Relaxed structures: Pmmn Cu3Ge(100) on P6/mmm MgB2(0001)

2 cells of Cu3Ge(100) on 6 of MgB2(0001), with [010] along [1-100]; the film is strained by +1.8% and +1.8% in the plane and −1.4% along its normal. The learned potential PET-MAD placed the film on the substrate, for up to three pairs of terminations. DFT then relaxed up to 6 Å on each side of the interface, with the rest of the substrate held and the rest of the film rigid, and the same atoms of each slab alone.

The interface (48 B, 36 Cu, 12 Ge and 24 Mg atoms), relaxed in r2SCAN+rVV10:
120
Lattice="0 5.3131 0 -9.2025 0 0 0 0 38.4" pbc="T T F"
Mg -6.135 0.002 7.153
Mg -3.067 0.002 7.153
Mg 0 0.002 7.153
Mg -7.669 2.658 7.153
Mg -4.601 2.658 7.153
Mg -1.534 2.658 7.153
B -7.668 0.886 8.805
B -4.6 0.886 8.805
B -1.533 0.886 8.805
B -6.135 1.772 8.804
B -3.068 1.772 8.804
B 0 1.772 8.804
B -9.201 3.542 8.805
B -6.134 3.542 8.805
B -3.067 3.542 8.805
B -7.669 4.429 8.804
B -4.602 4.429 8.804
B -1.534 4.429 8.804
Mg -6.135 0.003 10.542
Mg -3.068 0.003 10.542
Mg 0 0.003 10.542
Mg -7.669 2.659 10.542
Mg -4.602 2.659 10.542
Mg -1.534 2.659 10.542
B -7.669 0.885 12.229
B -4.601 0.885 12.229
B -1.534 0.885 12.229
B -6.135 1.771 12.229
B -3.067 1.771 12.229
B 0 1.771 12.229
B -6.135 3.542 12.229
B -3.067 3.542 12.229
B 0 3.542 12.229
B -7.669 4.428 12.229
B -4.601 4.428 12.229
B -1.534 4.428 12.229
Mg -6.135 0 13.975
Mg -3.067 0 13.975
Mg 0 0 13.975
Mg -7.669 2.657 13.975
Mg -4.601 2.657 13.975
Mg -1.534 2.657 13.975
B -7.659 0.848 15.759
B -4.594 0.848 15.757
B -1.528 0.849 15.757
B -6.147 1.787 15.758
B -3.074 1.786 15.759
B -0.009 1.788 15.757
B -9.195 3.503 15.755
B -6.13 3.506 15.753
B -3.057 3.505 15.753
B -7.674 4.442 15.753
B -4.61 4.447 15.756
B -1.547 4.444 15.754
Mg -7.656 2.645 17.499
Mg -4.602 2.647 17.488
Mg -1.548 2.646 17.498
Mg -6.149 5.285 17.5
Mg -3.055 5.286 17.499
Mg 0 5.29 17.488
B -4.604 0.877 19.096
B -0.003 1.737 19.119
B -0.001 3.537 19.113
B -4.602 4.387 19.13
B -6.13 1.72 19.235
B -3.078 1.718 19.235
B -1.513 4.349 19.235
B -7.674 0.891 19.255
B -1.534 0.891 19.25
B -6.118 3.569 19.252
B -3.082 3.573 19.268
B -7.688 4.345 19.252
Ge -4.605 1.234 21.144
Cu -6.776 2.615 21.094
Cu -2.32 2.558 21.065
Cu -9.128 3.867 21.142
Cu -4.527 3.933 21.144
Cu -2.171 5.149 21.093
Cu -6.919 5.208 21.064
Ge -0.008 1.236 21.151
Cu -3.02 1.17 23.149
Cu -0.793 2.542 23.118
Cu -5.398 5.237 23.122
Cu -7.62 1.273 23.153
Cu -5.291 2.567 23.152
Ge -7.549 3.874 23.152
Ge -2.946 3.887 23.153
Cu -0.696 5.209 23.16
Ge -9.2 1.23 25.184
Ge -4.597 1.216 25.183
Cu -6.813 2.566 25.19
Cu -2.239 2.552 25.188
Cu -9.125 3.857 25.164
Cu -4.524 3.899 25.165
Cu -6.842 5.206 25.19
Cu -2.216 5.194 25.194
Cu -7.628 1.223 27.239
Cu -3.027 1.223 27.239
Cu -5.323 2.54 27.23
Cu -0.721 2.54 27.23
Ge -7.57 3.878 27.204
Ge -2.969 3.878 27.204
Cu -5.324 5.216 27.229
Cu -0.723 5.216 27.229
Cu -9.084 3.881 29.234
Cu -4.482 3.881 29.234
Ge -9.194 1.224 29.288
Ge -4.593 1.224 29.288
Cu -6.842 2.589 29.255
Cu -2.24 2.589 29.255
Cu -6.844 5.172 29.253
Cu -2.243 5.172 29.253
Cu -7.603 1.225 31.265
Cu -3.002 1.225 31.265
Cu -5.306 2.582 31.265
Cu -0.705 2.582 31.265
Cu -5.31 5.181 31.263
Cu -0.709 5.181 31.263
Ge -7.58 3.881 31.42
Ge -2.979 3.881 31.42

The strained slab of Pmmn Cu3Ge(100) alone (36 Cu and 12 Ge atoms), relaxed in r2SCAN+rVV10:
48
Lattice="0 5.3131 0 -9.2025 0 0 0 0 24" pbc="T T F"
Ge -9.174 1.1 6.723
Ge -4.572 1.1 6.723
Cu -6.835 2.417 6.884
Cu -2.234 2.417 6.884
Cu -9.163 3.756 6.88
Cu -4.562 3.758 6.88
Cu -6.835 5.096 6.884
Cu -2.233 5.097 6.884
Cu -7.649 1.1 8.914
Cu -3.047 1.1 8.914
Cu -5.312 2.385 8.92
Cu -0.711 2.383 8.92
Ge -7.588 3.756 8.871
Ge -2.987 3.757 8.871
Cu -5.313 5.131 8.92
Cu -0.711 5.129 8.92
Ge -9.185 1.1 10.997
Ge -4.584 1.1 10.997
Cu -6.833 2.44 10.954
Cu -2.232 2.441 10.953
Cu -9.137 3.756 10.958
Cu -4.535 3.757 10.958
Cu -6.833 5.072 10.954
Cu -2.232 5.073 10.954
Cu -7.633 1.101 13.033
Cu -3.032 1.101 13.033
Cu -5.327 2.418 13.024
Cu -0.726 2.418 13.024
Ge -7.574 3.756 12.997
Ge -2.973 3.756 12.997
Cu -5.329 5.095 13.023
Cu -0.728 5.095 13.023
Cu -6.846 2.468 15.049
Cu -2.245 2.468 15.049
Cu -9.088 3.759 15.028
Cu -4.487 3.759 15.028
Cu -6.848 5.05 15.047
Cu -2.247 5.05 15.047
Ge -9.199 1.103 15.081
Ge -4.597 1.103 15.081
Cu -7.608 1.103 17.059
Cu -3.007 1.103 17.059
Cu -5.311 2.461 17.059
Cu -0.71 2.461 17.059
Cu -5.315 5.059 17.056
Cu -0.713 5.059 17.056
Ge -7.585 3.76 17.214
Ge -2.983 3.76 17.214

The interface (48 B, 36 Cu, 12 Ge and 24 Mg atoms), relaxed in r2SCAN+rVV10:
120
Lattice="0 5.3131 0 -9.2025 0 0 0 0 38.4" pbc="T T F"
B -7.668 0.895 6.923
B -4.6 0.895 6.923
B -1.533 0.895 6.923
B -9.199 1.781 6.92
B -6.131 1.781 6.92
B -3.064 1.781 6.92
B -9.202 3.552 6.923
B -6.134 3.552 6.923
B -3.067 3.552 6.923
B -7.665 4.438 6.92
B -4.598 4.438 6.92
B -1.53 4.438 6.92
Mg -6.137 0.005 8.597
Mg -3.069 0.005 8.597
Mg -0.002 0.005 8.597
Mg -7.671 2.662 8.597
Mg -4.603 2.662 8.597
Mg -1.536 2.662 8.597
B -7.667 0.884 10.341
B -4.599 0.884 10.341
B -1.532 0.884 10.341
B -6.134 1.771 10.344
B -3.067 1.771 10.344
B 0.001 1.771 10.344
B -9.2 3.541 10.341
B -6.133 3.541 10.341
B -3.065 3.541 10.341
B -7.668 4.427 10.344
B -4.6 4.427 10.344
B -1.533 4.427 10.344
Mg -6.135 0 12.047
Mg -3.067 0 12.047
Mg 0 0 12.047
Mg -7.669 2.657 12.047
Mg -4.601 2.657 12.047
Mg -1.534 2.657 12.047
B -7.669 0.885 13.793
B -4.601 0.885 13.793
B -1.534 0.885 13.793
B -6.135 1.771 13.793
B -3.067 1.771 13.793
B 0 1.771 13.793
B -6.135 3.542 13.793
B -3.067 3.542 13.793
B 0 3.542 13.793
B -7.669 4.428 13.793
B -4.601 4.428 13.793
B -1.534 4.428 13.793
Mg -0.003 0 15.514
Mg -7.669 2.656 15.515
Mg -4.599 2.656 15.518
Mg -1.534 2.656 15.518
Mg -6.132 5.312 15.514
Mg -3.066 5.312 15.52
B -7.666 0.893 17.262
B -4.601 0.885 17.288
B -1.53 0.886 17.284
B -6.13 1.774 17.279
B -3.067 1.765 17.276
B -0.007 1.773 17.278
B -6.129 3.538 17.28
B -3.064 3.545 17.277
B -0.004 3.538 17.279
B -7.669 4.416 17.263
B -4.603 4.424 17.288
B -1.53 4.425 17.284
Mg -9.143 0.002 18.876
Mg -6.188 0.001 18.872
Mg -7.679 2.651 18.931
Mg -4.549 2.656 18.939
Mg -1.577 2.656 18.943
Mg -3.066 5.309 18.92
Cu -7.549 1.272 21.198
Cu -2.98 1.372 21.201
Cu -2.987 3.877 21.193
Cu -7.551 3.974 21.209
Cu -0.584 2.612 21.332
Ge -5.25 5.27 21.315
Ge -0.839 5.269 21.316
Cu -5.32 2.613 21.376
Cu -6.099 1.252 23.347
Cu -1.492 1.273 23.336
Ge -8.255 2.616 23.318
Ge -3.676 2.618 23.344
Cu -6.098 3.98 23.348
Cu -1.494 3.959 23.334
Cu -8.4 5.275 23.312
Cu -3.778 5.274 23.339
Cu -7.584 1.294 25.386
Cu -2.971 1.294 25.39
Cu -5.269 2.617 25.359
Cu -0.667 2.617 25.356
Cu -7.584 3.939 25.385
Cu -2.971 3.941 25.391
Ge -5.344 5.274 25.4
Ge -0.736 5.273 25.39
Cu -6.065 1.278 27.436
Cu -1.464 1.278 27.436
Ge -8.312 2.616 27.41
Ge -3.711 2.616 27.41
Cu -6.067 3.955 27.435
Cu -1.466 3.955 27.435
Cu -8.371 5.275 27.445
Cu -3.77 5.275 27.445
Cu -5.225 2.619 29.44
Cu -0.624 2.619 29.44
Cu -7.584 1.328 29.461
Cu -2.983 1.328 29.461
Cu -7.587 3.91 29.459
Cu -2.985 3.91 29.459
Ge -5.336 5.276 29.493
Ge -0.734 5.276 29.493
Cu -6.049 1.321 31.471
Cu -1.448 1.321 31.471
Cu -6.053 3.919 31.469
Cu -1.452 3.919 31.469
Cu -8.346 5.277 31.471
Cu -3.745 5.277 31.471
Ge -8.323 2.62 31.626
Ge -3.721 2.62 31.626
